Relaxed structures: Pm-3m VTc(100) on C2/m As2Te3(001)

13 cells of VTc(100) on 4 of As2Te3(001), with [013] along [130]; the film is strained by +1.2% and −0.7% in the plane and +0.1% along its normal. The learned potential PET-MAD placed the film on the substrate, for up to three pairs of terminations. DFT then relaxed up to 6 Å on each side of the interface, with the rest of the substrate held and the rest of the film rigid, and the same atoms of each slab alone.

The interface (48 As, 52 Tc, 72 Te and 52 V atoms), relaxed in r2SCAN+rVV10:
224
Lattice="-6.0325 7.3267 0 -10.0541 -7.3267 0 0 0 53.76" pbc="T T F"
As -12.05 -0.349 6.706
As -8.029 -0.349 6.706
As -4.007 -0.349 6.706
As -6.018 6.978 6.706
Te -10.051 -5.224 7.553
Te -12.062 2.103 7.553
Te -8.04 2.103 7.553
Te -4.019 2.103 7.553
Te -14.062 -1.419 8.143
Te -10.04 -1.419 8.143
Te -6.018 -1.419 8.143
Te -1.997 -1.419 8.143
As -14.079 1.299 9.522
As -10.057 1.299 9.522
As -6.036 1.299 9.522
As -2.014 1.299 9.522
Te -12.064 -3.521 10.618
Te -8.043 -3.521 10.618
Te -10.053 3.805 10.618
Te -6.032 3.805 10.618
Te -10.056 -7.03 11.274
Te -12.066 0.297 11.274
Te -8.045 0.297 11.274
Te -4.023 0.297 11.274
As -10.054 -4.503 12.371
As -12.065 2.824 12.371
As -8.043 2.824 12.371
As -4.022 2.824 12.371
Te -14.076 -1.884 13.83
Te -10.054 -1.884 13.83
Te -6.032 -1.884 13.83
Te -8.043 5.442 13.83
Te -8.043 -5.407 14.302
Te -10.054 1.92 14.302
Te -6.032 1.92 14.302
Te -2.011 1.92 14.302
As -12.065 -2.974 15.328
As -8.043 -2.974 15.328
As -10.054 4.353 15.328
As -6.032 4.353 15.328
As -10.054 -6.782 16.582
As -12.065 0.545 16.582
As -8.043 0.545 16.582
As -4.022 0.545 16.582
Te -10.054 -4.349 17.609
Te -6.032 -4.349 17.609
Te -8.043 2.978 17.609
Te -4.022 2.978 17.609
Te -14.076 -0.545 18.08
Te -10.054 -0.545 18.08
Te -6.032 -0.545 18.08
Te -2.011 -0.545 18.08
As -8.043 -5.253 19.54
As -10.054 2.074 19.54
As -6.032 2.073 19.54
As -2.011 2.074 19.54
Te -12.065 -2.721 20.625
Te -8.043 -2.721 20.625
Te -4.022 -2.721 20.625
Te -6.032 4.606 20.625
Te -10.054 -6.225 21.275
Te -12.065 1.102 21.275
Te -8.043 1.101 21.275
Te -4.022 1.101 21.275
As -10.054 -3.693 22.36
As -6.032 -3.693 22.36
As -8.043 3.634 22.36
As -4.022 3.634 22.36
Te -14.076 -1.075 23.82
Te -10.054 -1.075 23.82
Te -6.032 -1.075 23.82
Te -2.011 -1.075 23.82
Te -12.065 -4.597 24.292
Te -8.043 -4.597 24.292
Te -10.054 2.729 24.292
Te -6.033 2.729 24.292
As -12.065 -2.164 25.318
As -8.043 -2.164 25.318
As -4.022 -2.164 25.318
As -6.033 5.162 25.318
As -10.054 -5.972 26.572
As -12.065 1.354 26.572
As -8.043 1.355 26.572
As -4.022 1.354 26.572
Te -10.054 -3.539 27.598
Te -6.032 -3.539 27.598
Te -8.043 3.788 27.598
Te -4.022 3.788 27.598
Te -14.076 0.265 28.07
Te -10.054 0.265 28.07
Te -6.032 0.265 28.07
Te -2.011 0.265 28.07
As -12.065 -4.444 29.53
As -8.043 -4.444 29.53
As -10.054 2.883 29.53
As -6.032 2.883 29.53
Te -6.01 5.481 30.502
Te -12.187 -1.924 30.607
Te -8.019 -1.92 30.631
Te -4.098 -1.959 30.708
Te -12.103 1.686 31.135
Te -10.07 -5.398 31.187
Te -4.014 1.929 31.319
Te -7.962 2.132 31.399
As -4.101 4.447 32.142
As -8.04 4.675 32.158
As -10.028 -2.465 32.273
As -5.982 -3.764 32.952
Te -9.954 0.072 33.061
Te -7.734 -5.05 34.43
Te -9.883 3.445 34.787
Te -12.849 -3.892 35.019
Te -14.035 -0.857 35.038
Te -1.343 0.609 35.003
Te -5.983 2.096 35.002
Te -7.227 -1.554 35.107
As -4.343 -0.594 35.418
As -6.748 4.963 35.415
As -10.011 -2.886 35.453
As -10.951 0.18 35.545
V -11.991 -1.893 36.726
V -3.606 1.467 36.74
V -8.028 -3.683 36.778
V -5.253 -2.543 36.824
V -2.493 -1.354 36.849
V -13.04 0.911 36.785
V -4.692 4.243 36.762
V -10.911 -4.768 36.853
V -9.189 -0.857 36.913
V -15.798 -0.267 36.903
V -6.419 0.295 36.889
V -10.261 1.997 36.934
V -7.549 3.112 36.905
Tc -8.945 -5.61 38.247
Tc -6.149 -4.481 38.248
Tc -12.819 -3.926 38.204
Tc -10.034 -2.796 38.214
Tc -7.232 -1.691 38.227
Tc -13.889 -1.109 38.222
Tc -4.462 -0.536 38.201
Tc -1.692 0.586 38.222
Tc -5.559 2.285 38.211
Tc -6.622 5.085 38.227
Tc -11.133 0.019 38.282
Tc -8.345 1.133 38.291
Tc -9.405 3.989 38.274
V -10.878 -4.766 39.783
V -8.101 -3.649 39.778
V -5.315 -2.511 39.791
V -11.973 -1.963 39.77
V -2.528 -1.381 39.794
V -9.181 -0.833 39.811
V -15.83 -0.255 39.794
V -6.393 0.304 39.792
V -13.052 0.871 39.787
V -3.616 1.438 39.761
V -10.27 1.996 39.83
V -7.484 3.121 39.807
V -4.703 4.25 39.768
Tc -8.952 -5.615 41.221
Tc -6.172 -4.487 41.23
Tc -12.821 -3.923 41.197
Tc -10.037 -2.804 41.209
Tc -7.25 -1.67 41.211
Tc -13.9 -1.109 41.206
Tc -4.463 -0.537 41.205
Tc -11.117 0.014 41.227
Tc -1.681 0.59 41.203
Tc -8.33 1.147 41.237
Tc -5.544 2.276 41.202
Tc -9.415 3.974 41.229
Tc -6.627 5.096 41.214
V -10.884 -4.77 42.772
V -8.1 -3.643 42.772
V -5.315 -2.516 42.772
V -11.967 -1.952 42.772
V -2.531 -1.389 42.772
V -9.182 -0.825 42.772
V -15.834 -0.262 42.772
V -6.398 0.302 42.772
V -13.049 0.866 42.772
V -3.614 1.429 42.772
V -10.265 1.993 42.772
V -7.481 3.12 42.772
V -4.697 4.247 42.772
Tc -8.948 -5.613 44.216
Tc -6.164 -4.486 44.216
Tc -12.815 -3.923 44.216
Tc -10.03 -2.795 44.216
Tc -7.246 -1.668 44.216
Tc -13.897 -1.105 44.216
Tc -4.462 -0.541 44.216
Tc -11.113 0.023 44.216
Tc -1.678 0.586 44.216
Tc -8.329 1.15 44.216
Tc -5.545 2.277 44.216
Tc -9.412 3.968 44.216
Tc -6.628 5.095 44.216
V -10.883 -4.768 45.816
V -8.099 -3.641 45.816
V -5.314 -2.514 45.816
V -11.966 -1.95 45.816
V -2.53 -1.386 45.816
V -9.181 -0.823 45.816
V -15.833 -0.259 45.816
V -6.397 0.304 45.816
V -13.048 0.868 45.816
V -3.613 1.431 45.816
V -10.264 1.995 45.816
V -7.48 3.122 45.816
V -4.696 4.249 45.816
Tc -8.945 -5.608 47.1
Tc -6.161 -4.481 47.1
Tc -12.812 -3.918 47.1
Tc -10.028 -2.79 47.1
Tc -7.244 -1.663 47.1
Tc -13.895 -1.1 47.1
Tc -4.46 -0.536 47.1
Tc -11.111 0.028 47.1
Tc -1.675 0.591 47.1
Tc -8.327 1.155 47.1
Tc -5.542 2.282 47.1
Tc -9.409 3.973 47.1
Tc -6.625 5.1 47.1

The strained slab of Pm-3m VTc(100) alone (52 Tc and 52 V atoms), relaxed in r2SCAN+rVV10:
104
Lattice="-6.0325 7.3267 0 -10.0541 -7.3267 0 0 0 24" pbc="T T F"
V -10.892 -4.783 6.884
V -8.108 -3.655 6.884
V -5.324 -2.528 6.884
V -11.975 -1.965 6.884
V -2.54 -1.401 6.884
V -9.191 -0.837 6.884
V -15.842 -0.274 6.884
V -6.407 0.29 6.884
V -13.058 0.853 6.884
V -3.622 1.417 6.884
V -10.274 1.98 6.884
V -7.489 3.108 6.884
V -4.705 4.235 6.884
Tc -8.959 -5.628 8.184
Tc -12.826 -3.937 8.184
Tc -10.041 -2.81 8.184
Tc -7.257 -1.683 8.184
Tc -13.908 -1.119 8.184
Tc -4.473 -0.556 8.184
Tc -11.124 0.008 8.184
Tc -1.689 0.571 8.184
Tc -8.34 1.135 8.184
Tc -5.556 2.262 8.184
Tc -12.207 2.826 8.184
Tc -9.423 3.953 8.184
Tc -6.638 5.08 8.184
V -10.892 -4.782 9.778
V -8.108 -3.655 9.778
V -5.324 -2.528 9.778
V -11.975 -1.965 9.778
V -2.539 -1.401 9.778
V -9.191 -0.837 9.778
V -15.842 -0.274 9.778
V -6.407 0.29 9.778
V -13.058 0.853 9.778
V -3.622 1.417 9.778
V -10.274 1.981 9.778
V -7.489 3.108 9.778
V -4.705 4.235 9.778
Tc -8.959 -5.628 11.197
Tc -12.826 -3.937 11.197
Tc -10.042 -2.81 11.197
Tc -7.257 -1.683 11.197
Tc -13.909 -1.119 11.197
Tc -4.473 -0.556 11.197
Tc -11.124 0.008 11.197
Tc -1.689 0.571 11.197
Tc -8.34 1.135 11.197
Tc -5.556 2.262 11.197
Tc -12.207 2.826 11.197
Tc -9.423 3.953 11.197
Tc -6.639 5.08 11.197
V -10.893 -4.783 12.749
V -8.108 -3.656 12.749
V -5.324 -2.528 12.749
V -11.975 -1.965 12.749
V -2.54 -1.401 12.749
V -9.191 -0.838 12.749
V -15.842 -0.274 12.749
V -6.407 0.289 12.749
V -13.058 0.853 12.749
V -3.623 1.417 12.749
V -10.274 1.98 12.749
V -7.49 3.107 12.749
V -4.705 4.235 12.749
Tc -8.957 -5.626 14.193
Tc -6.172 -4.499 14.193
Tc -12.823 -3.935 14.193
Tc -10.039 -2.808 14.193
Tc -7.255 -1.681 14.193
Tc -13.906 -1.117 14.193
Tc -4.471 -0.553 14.193
Tc -11.122 0.01 14.193
Tc -1.687 0.574 14.193
Tc -8.338 1.137 14.193
Tc -5.554 2.264 14.193
Tc -9.421 3.955 14.193
Tc -6.636 5.082 14.193
V -10.892 -4.78 15.793
V -8.107 -3.653 15.793
V -5.323 -2.526 15.793
V -11.974 -1.962 15.793
V -2.539 -1.399 15.793
V -9.19 -0.835 15.793
V -15.841 -0.272 15.793
V -6.406 0.292 15.793
V -13.057 0.855 15.793
V -3.622 1.419 15.793
V -10.273 1.983 15.793
V -7.489 3.11 15.793
V -4.705 4.237 15.793
Tc -8.954 -5.621 17.077
Tc -6.17 -4.494 17.077
Tc -12.821 -3.93 17.077
Tc -10.037 -2.803 17.077
Tc -7.253 -1.676 17.077
Tc -13.904 -1.112 17.077
Tc -4.468 -0.548 17.077
Tc -11.12 0.015 17.077
Tc -1.684 0.579 17.077
Tc -8.335 1.142 17.077
Tc -5.551 2.269 17.077
Tc -9.418 3.96 17.077
Tc -6.634 5.087 17.077

The interface (48 As, 52 Tc, 72 Te and 52 V atoms), relaxed in r2SCAN+rVV10:
224
Lattice="-6.0325 7.3267 0 -10.0541 -7.3267 0 0 0 53.76" pbc="T T F"
As -12.05 -0.349 6.568
As -8.029 -0.349 6.568
As -4.007 -0.349 6.568
As -6.018 6.978 6.568
Te -10.051 -5.224 7.415
Te -12.062 2.103 7.415
Te -8.04 2.103 7.415
Te -4.019 2.103 7.415
Te -14.062 -1.419 8.005
Te -10.04 -1.419 8.005
Te -6.018 -1.419 8.005
Te -1.997 -1.419 8.005
As -14.079 1.299 9.384
As -10.057 1.299 9.384
As -6.036 1.299 9.384
As -2.014 1.299 9.384
Te -12.064 -3.521 10.481
Te -8.043 -3.521 10.481
Te -10.053 3.805 10.481
Te -6.032 3.805 10.481
Te -10.056 -7.03 11.137
Te -12.066 0.297 11.137
Te -8.045 0.297 11.137
Te -4.023 0.297 11.137
As -10.054 -4.503 12.233
As -12.065 2.824 12.233
As -8.043 2.824 12.233
As -4.022 2.824 12.233
Te -14.076 -1.884 13.693
Te -10.054 -1.884 13.693
Te -6.032 -1.884 13.693
Te -8.043 5.442 13.693
Te -8.043 -5.407 14.165
Te -10.054 1.92 14.165
Te -6.032 1.92 14.165
Te -2.011 1.92 14.165
As -12.065 -2.974 15.191
As -8.043 -2.974 15.191
As -10.054 4.353 15.191
As -6.032 4.353 15.191
As -10.054 -6.782 16.445
As -12.065 0.545 16.445
As -8.043 0.545 16.445
As -4.022 0.545 16.445
Te -10.054 -4.349 17.471
Te -6.032 -4.349 17.471
Te -8.043 2.978 17.471
Te -4.022 2.978 17.471
Te -14.076 -0.545 17.943
Te -10.054 -0.545 17.943
Te -6.032 -0.545 17.943
Te -2.011 -0.545 17.943
As -8.043 -5.253 19.402
As -10.054 2.074 19.402
As -6.032 2.073 19.402
As -2.011 2.074 19.402
Te -12.065 -2.721 20.488
Te -8.043 -2.721 20.488
Te -4.022 -2.721 20.488
Te -6.032 4.606 20.488
Te -10.054 -6.225 21.138
Te -12.065 1.102 21.138
Te -8.043 1.101 21.138
Te -4.022 1.101 21.138
As -10.054 -3.693 22.223
As -6.032 -3.693 22.223
As -8.043 3.634 22.223
As -4.022 3.634 22.223
Te -14.076 -1.075 23.683
Te -10.054 -1.075 23.683
Te -6.032 -1.075 23.683
Te -2.011 -1.075 23.683
Te -12.065 -4.597 24.154
Te -8.043 -4.597 24.154
Te -10.054 2.729 24.154
Te -6.033 2.729 24.154
As -12.065 -2.164 25.181
As -8.043 -2.164 25.181
As -4.022 -2.164 25.181
As -6.033 5.162 25.181
As -10.054 -5.972 26.434
As -12.065 1.354 26.434
As -8.043 1.355 26.434
As -4.022 1.354 26.434
Te -10.054 -3.539 27.461
Te -6.032 -3.539 27.461
Te -8.043 3.788 27.461
Te -4.022 3.788 27.461
Te -14.076 0.265 27.932
Te -10.054 0.265 27.932
Te -6.032 0.265 27.932
Te -2.011 0.265 27.932
As -12.065 -4.444 29.392
As -8.043 -4.444 29.392
As -10.054 2.883 29.392
As -6.032 2.883 29.392
Te -4.043 -1.786 30.236
Te -6.005 5.549 30.318
Te -11.941 -1.823 30.387
Te -7.972 -1.963 30.727
Te -12.082 1.897 31.061
Te -10.061 -5.358 31.223
Te -8.101 2.187 31.246
Te -3.98 2.19 31.316
As -8.127 4.776 31.841
As -3.982 4.756 31.934
As -10.12 -2.881 32.096
As -6.231 -2.67 32.611
Te -6.07 -0.039 33.005
Te -7.928 -3.486 34.714
Te -11.133 -5.26 35.117
Te -12.063 -2.241 35.093
Te -3.223 -1.912 35.125
Te -13.573 0.539 35.106
Te -7.912 2.532 35.116
Te -5.035 3.775 35.098
As -6.225 6.544 35.345
As -4.047 0.941 35.399
As -10.675 1.516 35.458
As -6.844 -0.359 35.578
Tc -14.253 -1.607 36.788
Tc -2.08 0.099 36.844
Tc -5.951 1.813 36.84
Tc -7.038 4.615 36.802
Tc -9.376 -6.162 36.943
Tc -10.442 -3.316 36.938
Tc -11.536 -0.41 36.921
Tc -8.7 0.709 36.927
Tc -12.66 2.368 36.884
Tc -3.165 2.917 36.853
Tc -9.79 3.486 36.924
Tc -7.649 -2.166 37.003
Tc -4.85 -0.949 36.992
V -11.275 -5.22 38.309
V -5.75 -2.973 38.338
V -12.323 -2.44 38.309
V -2.919 -1.871 38.343
V -9.552 -1.307 38.325
V -13.403 0.399 38.302
V -4.003 0.962 38.325
V -10.692 1.541 38.287
V -7.924 2.639 38.32
V -5.099 3.777 38.318
V -6.156 6.603 38.304
V -8.497 -4.139 38.354
V -6.809 -0.168 38.385
Tc -14.295 -1.584 39.828
Tc -2.074 0.108 39.842
Tc -5.935 1.811 39.848
Tc -3.152 2.938 39.844
Tc -7.022 4.619 39.836
Tc -9.348 -6.093 39.866
Tc -10.424 -3.27 39.872
Tc -7.647 -2.143 39.898
Tc -4.857 -1.013 39.885
Tc -11.51 -0.451 39.86
Tc -8.733 0.681 39.87
Tc -12.595 2.368 39.863
Tc -9.812 3.495 39.866
V -11.278 -5.251 41.303
V -8.496 -4.121 41.328
V -5.705 -2.985 41.322
V -12.366 -2.431 41.306
V -2.918 -1.856 41.311
V -9.584 -1.297 41.317
V -6.795 -0.163 41.325
V -13.442 0.384 41.301
V -4.009 0.963 41.31
V -10.661 1.523 41.304
V -7.876 2.658 41.305
V -5.09 3.778 41.304
V -6.168 6.584 41.301
Tc -9.344 -6.088 42.841
Tc -10.427 -3.27 42.841
Tc -7.643 -2.143 42.841
Tc -14.294 -1.579 42.841
Tc -4.859 -1.016 42.841
Tc -11.51 -0.452 42.841
Tc -2.075 0.112 42.841
Tc -8.726 0.675 42.841
Tc -5.941 1.802 42.841
Tc -12.593 2.366 42.841
Tc -3.157 2.93 42.841
Tc -9.809 3.493 42.841
Tc -7.024 4.62 42.841
V -11.279 -5.241 44.279
V -8.495 -4.114 44.279
V -5.711 -2.986 44.279
V -12.362 -2.423 44.279
V -2.926 -1.859 44.279
V -9.577 -1.296 44.279
V -6.793 -0.168 44.279
V -13.444 0.395 44.279
V -4.009 0.959 44.279
V -10.66 1.522 44.279
V -7.876 2.65 44.279
V -5.092 3.777 44.279
V -6.175 6.595 44.279
Tc -9.346 -6.086 45.872
Tc -10.429 -3.268 45.872
Tc -7.645 -2.141 45.872
Tc -14.296 -1.577 45.872
Tc -4.861 -1.014 45.872
Tc -11.512 -0.45 45.872
Tc -2.076 0.113 45.872
Tc -8.728 0.677 45.872
Tc -5.943 1.804 45.872
Tc -12.595 2.368 45.872
Tc -3.159 2.931 45.872
Tc -9.81 3.495 45.872
Tc -7.026 4.622 45.872
V -11.274 -5.243 47.14
V -8.49 -4.115 47.14
V -5.706 -2.988 47.14
V -12.357 -2.425 47.14
V -2.922 -1.861 47.14
V -9.573 -1.298 47.14
V -6.789 -0.17 47.14
V -13.44 0.393 47.14
V -4.005 0.957 47.14
V -10.656 1.52 47.14
V -7.872 2.647 47.14
V -5.087 3.775 47.14
V -6.17 6.593 47.14

The strained slab of Pm-3m VTc(100) alone (52 Tc and 52 V atoms), relaxed in r2SCAN+rVV10:
104
Lattice="-6.0325 7.3267 0 -10.0541 -7.3267 0 0 0 24" pbc="T T F"
Tc -9.306 -6.087 6.928
Tc -10.389 -3.269 6.928
Tc -7.605 -2.142 6.928
Tc -14.256 -1.578 6.928
Tc -4.821 -1.015 6.928
Tc -11.472 -0.451 6.928
Tc -2.037 0.112 6.928
Tc -8.688 0.676 6.928
Tc -5.903 1.803 6.928
Tc -12.555 2.367 6.928
Tc -3.119 2.93 6.928
Tc -9.77 3.494 6.928
Tc -6.986 4.621 6.928
V -11.241 -5.242 8.204
V -8.457 -4.115 8.204
V -5.672 -2.988 8.204
V -12.323 -2.424 8.204
V -2.888 -1.86 8.204
V -9.539 -1.297 8.204
V -6.755 -0.17 8.204
V -13.406 0.394 8.204
V -3.971 0.958 8.204
V -10.622 1.521 8.204
V -7.838 2.648 8.204
V -5.054 3.775 8.204
V -6.136 6.593 8.204
Tc -9.307 -6.088 9.802
Tc -10.389 -3.27 9.802
Tc -7.605 -2.143 9.802
Tc -14.257 -1.579 9.802
Tc -4.821 -1.015 9.802
Tc -11.472 -0.452 9.802
Tc -2.037 0.112 9.802
Tc -8.688 0.675 9.802
Tc -5.904 1.803 9.802
Tc -12.555 2.366 9.802
Tc -3.12 2.93 9.802
Tc -9.771 3.493 9.802
Tc -6.987 4.62 9.802
V -11.24 -5.243 11.219
V -8.456 -4.116 11.219
V -5.672 -2.988 11.219
V -12.323 -2.425 11.219
V -2.888 -1.861 11.219
V -9.539 -1.298 11.219
V -6.755 -0.17 11.219
V -13.406 0.393 11.219
V -3.971 0.957 11.219
V -10.622 1.52 11.219
V -7.838 2.647 11.219
V -5.053 3.775 11.219
V -6.136 6.593 11.219
Tc -9.307 -6.088 12.777
Tc -10.39 -3.27 12.777
Tc -7.606 -2.143 12.777
Tc -14.257 -1.58 12.777
Tc -4.821 -1.016 12.777
Tc -11.472 -0.453 12.777
Tc -2.037 0.111 12.777
Tc -8.688 0.675 12.777
Tc -5.904 1.802 12.777
Tc -12.555 2.365 12.777
Tc -3.12 2.929 12.777
Tc -9.771 3.493 12.777
Tc -6.987 4.62 12.777
V -11.242 -5.241 14.214
V -8.457 -4.114 14.214
V -5.673 -2.987 14.214
V -12.324 -2.423 14.214
V -2.889 -1.86 14.214
V -9.54 -1.296 14.214
V -6.756 -0.169 14.214
V -13.407 0.395 14.214
V -3.972 0.958 14.214
V -10.623 1.522 14.214
V -7.839 2.649 14.214
V -5.054 3.776 14.214
V -6.137 6.594 14.214
Tc -9.309 -6.087 15.807
Tc -10.392 -3.269 15.807
Tc -7.607 -2.142 15.807
Tc -14.259 -1.578 15.807
Tc -4.823 -1.014 15.807
Tc -11.475 -0.451 15.807
Tc -2.039 0.113 15.807
Tc -8.69 0.676 15.807
Tc -5.906 1.804 15.807
Tc -12.557 2.367 15.807
Tc -3.122 2.931 15.807
Tc -9.773 3.494 15.807
Tc -6.989 4.622 15.807
V -11.237 -5.243 17.075
V -8.453 -4.116 17.075
V -5.669 -2.989 17.075
V -12.32 -2.425 17.075
V -2.885 -1.862 17.075
V -9.536 -1.298 17.075
V -6.751 -0.171 17.075
V -13.403 0.393 17.075
V -3.967 0.956 17.075
V -10.618 1.52 17.075
V -7.834 2.647 17.075
V -5.05 3.774 17.075
V -6.133 6.592 17.075
